Relaxed structures: P42/mnm MoO2(001) on I4/mmm Sr4P2O(001)

1 cell of MoO2(001) on 1 of Sr4P2O(001), with [010] along [010]; the film is strained by −2.4% and −2.4% in the plane and +2.9% along its normal. The learned potential PET-MAD placed the film on the substrate, for up to three pairs of terminations. DFT then relaxed up to 6 Å on each side of the interface, with the rest of the substrate held and the rest of the film rigid, and the same atoms of each slab alone.

The interface (9 Mo, 21 O, 6 P and 12 Sr atoms), relaxed in r2SCAN+rVV10:
48
Lattice="4.796 0 0 0 4.796 0 0 0 48" pbc="T T F"
Sr 0.003 0.01 6.738
P 2.391 2.393 7.305
O 4.795 4.795 9.331
Sr 2.397 0 9.448
Sr 4.793 2.398 9.451
P 2.398 2.398 11.659
Sr 0 0 12.295
Sr 2.398 2.398 14.687
P 0 0 15.323
Sr 2.398 0 17.477
Sr 0 2.398 17.477
O 2.398 2.398 17.477
P 0 0 19.632
Sr 2.398 2.398 20.268
Sr 0 0 22.66
P 2.398 2.398 23.297
O 0 0.001 25.353
Sr 2.398 0.001 25.426
Sr 0 2.398 25.427
P 2.398 2.398 27.53
Sr 0.002 0.001 28.316
Mo 2.402 2.402 29.971
O 3.743 1.069 30.172
O 1.065 3.738 30.172
O 1.403 1.409 31.524
O 3.405 3.399 31.523
Mo 0.006 0.006 31.578
O 3.747 1.067 32.868
O 1.062 3.74 32.868
Mo 2.404 2.404 32.961
Mo 0.006 0.006 34.145
O 1.346 1.345 34.273
O 3.462 3.463 34.273
O 3.775 1.038 35.586
Mo 2.404 2.403 35.59
O 1.035 3.773 35.588
O 1.383 1.379 37.008
O 3.424 3.426 37.008
Mo 0.007 0.004 37.181
O 3.766 1.042 38.474
Mo 2.406 2.401 38.466
O 1.042 3.762 38.474
O 1.35 1.346 39.761
O 3.461 3.459 39.761
Mo 0.009 0.003 39.85
Mo 2.404 2.402 40.949
O 3.703 1.105 41.235
O 1.107 3.703 41.237

The strained slab of P42/mnm MoO2(001) alone (9 Mo and 18 O atoms), relaxed in r2SCAN+rVV10:
27
Lattice="4.796 0 0 0 4.796 0 0 0 25.6" pbc="T T F"
O 3.705 1.105 7.24
O 1.1 3.71 7.241
Mo 2.402 2.407 7.478
Mo 0.005 0.009 8.641
O 1.354 1.359 8.669
O 3.451 3.456 8.669
O 3.753 1.057 9.962
Mo 2.403 2.407 10.037
O 1.052 3.757 9.962
Mo 0.005 0.009 11.253
O 1.357 1.361 11.396
O 3.448 3.454 11.397
O 3.773 1.041 12.755
Mo 2.402 2.406 12.76
O 1.034 3.777 12.758
O 1.382 1.383 14.178
O 3.422 3.429 14.178
Mo 0.006 0.007 14.35
O 3.764 1.045 15.644
Mo 2.404 2.405 15.636
O 1.041 3.765 15.644
O 1.348 1.35 16.93
O 3.459 3.462 16.931
Mo 0.008 0.007 17.02
Mo 2.402 2.405 18.119
O 3.702 1.109 18.405
O 1.106 3.706 18.407
